Relaxed structures: P4/nmm PrOI(001) on Fd-3m Ge(110)

4 cells of PrOI(001) on 3 of Ge(110), with [110] along [001]; the film is strained by +3.4% and −2.5% in the plane and +0.7% along its normal. The learned potential PET-MAD placed the film on the substrate, for up to three pairs of terminations. DFT then relaxed up to 6 Å on each side of the interface, with the rest of the substrate held and the rest of the film rigid, and the same atoms of each slab alone.

The interface (66 Ge, 6 H, 16 I, 16 O and 16 Pr atoms), relaxed in r2SCAN+rVV10:
120
Lattice="0 5.658 0 -12.0024 0 0 0 0 53.76" pbc="T T F"
H -11.991 1.942 6.639
H -7.991 1.942 6.639
H -3.99 1.942 6.639
H -10.001 5.136 6.636
H -6 5.136 6.636
H -1.999 5.136 6.636
Ge -11.999 2.852 7.881
Ge -7.998 2.852 7.881
Ge -3.997 2.852 7.881
Ge -9.998 4.229 7.881
Ge -5.997 4.229 7.881
Ge -1.997 4.229 7.881
Ge -9.998 0.001 9.853
Ge -5.998 0.001 9.853
Ge -1.997 0.001 9.853
Ge -11.998 1.418 9.852
Ge -7.998 1.418 9.852
Ge -3.997 1.418 9.852
Ge -12.001 2.829 11.855
Ge -8 2.829 11.855
Ge -3.999 2.829 11.855
Ge -9.999 4.246 11.855
Ge -5.999 4.246 11.855
Ge -1.998 4.246 11.855
Ge -10.002 0 13.856
Ge -6.001 0 13.856
Ge -2 0 13.856
Ge -8.002 1.415 13.856
Ge -4.001 1.415 13.856
Ge 0 1.415 13.856
Ge -8.002 2.829 15.856
Ge -4.001 2.829 15.856
Ge 0 2.829 15.856
Ge -10.002 4.244 15.856
Ge -6.001 4.244 15.856
Ge -2 4.244 15.856
Ge -10.002 0 17.857
Ge -6.001 0 17.857
Ge -2 0 17.857
Ge -8.002 1.415 17.857
Ge -4.001 1.415 17.857
Ge 0 1.415 17.857
Ge -8.002 2.829 19.857
Ge -4.001 2.829 19.857
Ge 0 2.829 19.857
Ge -10.002 4.244 19.857
Ge -6.001 4.244 19.857
Ge -2 4.244 19.857
Ge -10.002 0 21.857
Ge -6.001 0 21.857
Ge -2 0 21.857
Ge -8.002 1.415 21.857
Ge -4.001 1.415 21.857
Ge 0 1.415 21.857
Ge -7.992 2.803 23.878
Ge -0.002 2.808 23.874
Ge -3.997 2.859 23.857
Ge -9.998 4.212 23.856
Ge -6.003 4.262 23.873
Ge -1.99 4.267 23.876
Ge -5.953 0.038 25.896
Ge -2.031 0.068 25.887
Ge -8.034 1.343 25.888
Ge -11.953 1.373 25.896
Ge -4.005 1.559 25.925
Ge -10.006 5.509 25.925
Ge -8.095 3.125 27.531
Ge -5.852 3.908 27.541
Ge -2.092 3.933 27.518
Ge -11.851 3.151 27.553
Ge -3.956 2.498 28.268
Ge -9.957 4.572 28.268
I -11.215 0.74 31.528
I -5.215 0.697 31.529
I -8.186 3.537 31.552
I -2.186 3.558 31.55
Pr -8.194 0.717 33.43
Pr -2.193 0.72 33.429
Pr -11.197 3.549 33.428
Pr -5.196 3.546 33.429
O -9.696 2.133 34.599
O -6.695 2.131 34.602
O -3.695 2.132 34.598
O -0.693 2.135 34.602
O -9.696 4.963 34.598
O -6.695 4.96 34.603
O -3.695 4.962 34.599
O -0.694 4.963 34.601
Pr -11.196 0.719 35.776
Pr -5.195 0.719 35.776
Pr -8.195 3.548 35.776
Pr -2.194 3.548 35.776
I -8.195 0.714 37.653
I -2.194 0.714 37.653
I -11.196 3.543 37.653
I -5.195 3.543 37.653
I -11.197 0.715 40.869
I -5.196 0.715 40.869
I -8.196 3.544 40.869
I -2.195 3.544 40.869
Pr -8.197 0.716 42.747
Pr -2.195 0.716 42.747
Pr -11.197 3.545 42.747
Pr -5.196 3.545 42.747
O -9.695 2.128 43.956
O -6.699 2.129 43.952
O -3.693 2.128 43.956
O -0.697 2.129 43.952
O -9.699 4.958 43.952
O -6.694 4.957 43.956
O -3.698 4.958 43.952
O -0.693 4.957 43.956
Pr -11.198 0.714 45.153
Pr -5.197 0.714 45.153
Pr -8.198 3.543 45.153
Pr -2.196 3.543 45.153
I -8.197 0.711 47.088
I -2.195 0.711 47.088
I -11.197 3.54 47.088
I -5.196 3.54 47.088

The strained slab of P4/nmm PrOI(001) alone (16 I, 16 O and 16 Pr atoms), relaxed in r2SCAN+rVV10:
48
Lattice="0 5.658 0 -12.0024 0 0 0 0 28.8" pbc="T T F"
I -11.184 0.719 6.673
I -5.183 0.719 6.673
I -8.183 3.548 6.673
I -2.182 3.548 6.673
Pr -8.183 0.719 8.567
Pr -2.182 0.719 8.567
Pr -11.184 3.548 8.567
Pr -5.182 3.548 8.567
O -9.683 2.134 9.741
O -6.683 2.134 9.741
O -3.682 2.134 9.741
O -0.682 2.134 9.741
O -9.683 4.963 9.741
O -6.683 4.963 9.741
O -3.682 4.963 9.741
O -0.682 4.963 9.741
Pr -11.184 0.72 10.915
Pr -5.183 0.72 10.915
Pr -8.183 3.549 10.915
Pr -2.182 3.549 10.915
I -8.183 0.715 12.791
I -2.182 0.715 12.791
I -11.184 3.544 12.791
I -5.182 3.544 12.791
I -11.184 0.716 16.008
I -5.183 0.716 16.008
I -8.184 3.545 16.008
I -2.183 3.545 16.008
Pr -8.184 0.717 17.886
Pr -2.183 0.717 17.886
Pr -11.185 3.546 17.886
Pr -5.184 3.546 17.886
O -9.682 2.129 19.094
O -6.686 2.13 19.091
O -3.681 2.129 19.094
O -0.685 2.13 19.091
O -9.687 4.959 19.091
O -6.682 4.958 19.094
O -3.686 4.959 19.091
O -0.681 4.958 19.094
Pr -11.186 0.715 20.291
Pr -5.185 0.715 20.291
Pr -8.185 3.544 20.291
Pr -2.184 3.544 20.291
I -8.184 0.712 22.227
I -2.183 0.712 22.227
I -11.185 3.541 22.227
I -5.184 3.541 22.227
